Relaxed surfaces of ZrCoGa (P-62m)

Miller indices refer to the conventional cell with roughly a = 7.0 Å, c = 3.3 Å. A slab's termination, or an adsorbate's site, needn't be the most stable one. Unless it was free, the lattice is the bulk crystal's, which may come from another functional.

A (11-21) slab with H added as an adsorbate (9 Co, 9 Ga, 1 H and 9 Zr atoms), relaxed in RPBE with the first 14 atoms held:
28
Lattice="7.7737 0 0 -1.6624 7.5939 0 0 0 21.0897" pbc="T T F"
Ga 4.553 5.657 6.266
Co 6.077 7.551 6.404
Ga 2.366 0.254 6.672
Ga -0.258 2.366 6.672
Zr 2.674 3.323 6.854
Zr 5.183 0.661 7.318
Zr -0.463 5.205 7.318
Co 5.279 3.435 7.429
Co 2.227 5.892 7.429
Co 1.483 1.843 8.686
Ga 6.029 7.492 8.743
Zr 4.234 5.261 9.158
Ga 3.871 2.282 9.266
Ga 1.401 4.27 9.266
Zr 6.764 2.531 9.662
Zr 1.059 7.159 9.663
Co 5.37 0.238 9.908
Co -0.919 5.29 9.908
Co 2.898 3.612 11.054
Zr 5.821 7.127 11.491
Ga 1.432 1.762 11.625
Ga 5.21 4.095 11.758
Ga 2.902 5.989 11.755
Zr 4.269 1.308 11.946
Zr 0.342 4.483 11.976
Co 6.774 2.151 12.081
Co 0.635 7.05 12.131
H -0.518 6.221 13.024

A (11-21) slab with H added as an adsorbate (9 Co, 9 Ga, 1 H and 9 Zr atoms), relaxed in RPBE with the first 15 atoms held:
28
Lattice="7.7737 0 0 -1.6624 7.5939 0 0 0 21.0897" pbc="T T F"
Co 6.754 2.186 6.491
Co 0.691 7.065 6.491
Zr 4.284 1.361 6.642
Zr 0.413 4.476 6.642
Ga 5.216 4.164 6.775
Ga 2.952 5.986 6.775
Ga 1.414 1.757 6.93
Zr 5.768 7.168 7.152
Co 2.897 3.599 7.53
Co 5.37 0.233 8.686
Co -0.921 5.295 8.686
Zr 6.721 2.586 8.922
Zr 1.089 7.118 8.922
Ga 3.871 2.282 9.324
Ga 1.401 4.27 9.324
Zr 4.194 5.206 9.392
Co 1.506 1.885 9.928
Ga 6.042 7.498 9.863
Co 5.275 3.414 11.151
Co 2.181 5.887 11.237
Zr 5.155 0.629 11.263
Zr -0.461 5.195 11.294
Zr 2.66 3.271 11.751
Ga 2.318 0.27 11.904
Ga -0.282 2.306 11.878
Co 6.027 7.497 12.217
Ga 4.528 5.611 12.289
H 1.407 4.898 12.358

A (11-21) slab with H added as an adsorbate (9 Co, 9 Ga, 1 H and 9 Zr atoms), relaxed in RPBE with the first 15 atoms held:
28
Lattice="7.7737 0 0 -1.6624 7.5939 0 0 0 21.0897" pbc="T T F"
Co 6.754 2.186 6.491
Co 0.691 7.065 6.491
Zr 4.284 1.361 6.642
Zr 0.413 4.476 6.642
Ga 5.216 4.164 6.775
Ga 2.952 5.986 6.775
Ga 1.414 1.757 6.93
Zr 5.768 7.168 7.152
Co 2.897 3.599 7.53
Co 5.37 0.233 8.686
Co -0.921 5.295 8.686
Zr 6.721 2.586 8.922
Zr 1.089 7.118 8.922
Ga 3.871 2.282 9.324
Ga 1.401 4.27 9.324
Zr 4.198 5.203 9.348
Ga 6.035 7.501 9.834
Co 1.525 1.882 10.093
Co 5.322 3.506 11.122
Co 2.297 5.938 11.103
Zr 5.241 0.734 11.282
Zr -0.422 5.274 11.308
Zr 2.743 3.413 11.765
Ga 2.536 0.311 11.929
Ga -0.268 2.427 11.902
Co 0.164 0.044 12.144
Ga 4.609 5.778 12.209
H -0.568 6.673 12.991

A (11-21) slab with H added as an adsorbate (9 Co, 9 Ga, 1 H and 9 Zr atoms), relaxed in RPBE with the first 15 atoms held:
28
Lattice="7.7737 0 0 -1.6624 7.5939 0 0 0 21.0897" pbc="T T F"
Co 6.754 2.186 6.491
Co 0.691 7.065 6.491
Zr 4.284 1.361 6.642
Zr 0.413 4.476 6.642
Ga 5.216 4.164 6.775
Ga 2.952 5.986 6.775
Ga 1.414 1.757 6.93
Zr 5.768 7.168 7.152
Co 2.897 3.599 7.53
Co 5.37 0.233 8.686
Co -0.921 5.295 8.686
Zr 6.721 2.586 8.922
Zr 1.089 7.118 8.922
Ga 3.871 2.282 9.324
Ga 1.401 4.27 9.324
Zr 4.196 5.213 9.351
Ga 6.031 7.494 9.83
Co 1.512 1.878 10.161
Co 5.305 3.512 11.136
Co 2.296 5.933 11.136
Zr 5.212 0.735 11.266
Zr -0.396 5.249 11.266
Zr 2.738 3.402 11.79
Ga 2.456 0.223 11.964
Ga -0.307 2.447 11.964
Co 0.073 0.091 12.162
Ga 4.623 5.744 12.202
H 5.588 6.944 13.403

A (11-21) slab with NH added as an adsorbate (9 Co, 9 Ga, 1 H, 1 N and 9 Zr atoms), relaxed in RPBE with the first 14 atoms held:
29
Lattice="7.7737 0 0 -1.6624 7.5939 0 0 0 21.0897" pbc="T T F"
Ga 4.553 5.657 6.266
Co 6.077 7.551 6.404
Ga 2.366 0.254 6.672
Ga -0.258 2.366 6.672
Zr 2.674 3.323 6.854
Zr 5.183 0.661 7.318
Zr -0.463 5.205 7.318
Co 5.279 3.435 7.429
Co 2.227 5.892 7.429
Co 1.483 1.843 8.686
Ga 6.029 7.492 8.743
Zr 4.234 5.261 9.158
Ga 3.871 2.282 9.266
Ga 1.401 4.27 9.266
Zr 6.783 2.509 9.635
Zr 1.04 7.156 9.712
Co 5.362 0.241 9.885
Co -0.947 5.247 9.851
Co 2.933 3.658 11.069
Ga 1.463 1.787 11.536
Ga 5.228 4.026 11.649
Zr 5.875 7.077 11.577
Ga 2.882 6.011 11.745
Zr 4.342 1.298 11.951
Zr 0.293 4.534 11.994
Co 6.807 2.146 12.057
Co 0.744 7.189 12.23
N -0.703 6.114 13.093
H -0.851 6.199 14.107

A (11-21) slab with NH added as an adsorbate (9 Co, 9 Ga, 1 H, 1 N and 9 Zr atoms), relaxed in RPBE with the first 15 atoms held:
29
Lattice="7.7737 0 0 -1.6624 7.5939 0 0 0 21.0897" pbc="T T F"
Co 6.754 2.186 6.491
Co 0.691 7.065 6.491
Zr 4.284 1.361 6.642
Zr 0.413 4.476 6.642
Ga 5.216 4.164 6.775
Ga 2.952 5.986 6.775
Ga 1.414 1.757 6.93
Zr 5.768 7.168 7.152
Co 2.897 3.599 7.53
Co 5.37 0.233 8.686
Co -0.921 5.295 8.686
Zr 6.721 2.586 8.922
Zr 1.089 7.118 8.922
Ga 3.871 2.282 9.324
Ga 1.401 4.27 9.324
Zr 4.176 5.209 9.4
Co 1.523 1.858 9.898
Ga 6.004 7.512 9.887
Zr -0.538 5.127 11.236
Co 2.144 5.914 11.156
Co 5.272 3.406 11.279
Zr 5.121 0.684 11.379
Ga 2.201 0.187 11.807
Zr 2.586 3.274 11.78
Ga -0.216 2.291 11.887
Ga 4.444 5.615 12.282
Co 5.953 7.457 12.267
N 4.222 2.199 12.627
H 4.464 2.237 13.625

A (11-21) slab (9 Co, 9 Ga and 9 Zr atoms), relaxed in RPBE with the first 14 atoms held:
27
Lattice="7.7737 0 0 -1.6624 7.5939 0 0 0 21.0897" pbc="T T F"
Ga 4.553 5.657 6.266
Co 6.077 7.551 6.404
Ga 2.366 0.254 6.672
Ga -0.258 2.366 6.672
Zr 2.674 3.323 6.854
Zr 5.183 0.661 7.318
Zr -0.463 5.205 7.318
Co 5.279 3.435 7.429
Co 2.227 5.892 7.429
Co 1.483 1.843 8.686
Ga 6.029 7.492 8.743
Zr 4.234 5.261 9.158
Ga 3.871 2.282 9.266
Ga 1.401 4.27 9.266
Zr 6.756 2.556 9.667
Zr 1.051 7.147 9.667
Co 5.383 0.248 9.939
Co -0.911 5.313 9.939
Co 2.887 3.59 11.057
Zr 5.768 7.167 11.453
Ga 1.413 1.758 11.706
Ga 5.216 4.154 11.794
Ga 2.94 5.984 11.794
Zr 4.274 1.365 11.956
Zr 0.418 4.469 11.958
Co 6.749 2.184 12.099
Co 0.686 7.06 12.099
